Relaxed structures from a DFT study of the gas-phase ligand exchange NbBr5 + AlH3 → NbHBr4 + AlH2Br

They can include metastable forms and fragments. Learned potentials proposed many of the starting structures.

A free molecule (4 Br, 1 H and 1 Nb atoms, singlet), relaxed in ωB97X-D3(BJ):
6
pbc="F F F"
Nb 0.048 -0.042 -0.066
Br 2.313 -0.688 0.362
Br -0.917 -0.535 -2.201
Br -1.033 -1.809 1.2
Br 0.446 2.326 -0.423
H -0.858 0.748 1.128

The products' complex (1 Al, 5 Br, 3 H and 1 Nb atoms, singlet), relaxed in ωB97X-D3(BJ):
10
pbc="F F F"
Nb -0.789 -0.899 -0.468
Br 0.452 2.877 1.842
Br -0.624 -3.301 -0.446
Br -2.62 0.057 0.81
Br 0.675 -0.902 1.772
Br -1.256 -0.341 -2.731
Al 1.115 1.119 0.592
H -0.3 0.871 -0.311
H 0.855 -0.63 -0.908
H 2.491 1.149 -0.152

An intermediate (1 Al, 5 Br, 3 H and 1 Nb atoms, singlet), relaxed in ωB97X-D3(BJ):
10
pbc="F F F"
Nb 0.723 0.197 0.967
Br -1.248 1.491 1.586
Br -1.079 -1.759 0.357
Br 1.044 -1.026 3.012
Br 2.167 2.097 1.048
Br 2.224 -1.062 -0.484
Al -1.105 -0.278 -1.507
H 0.075 0.672 -0.702
H -2.422 0.586 -1.527
H -0.379 -0.918 -2.748
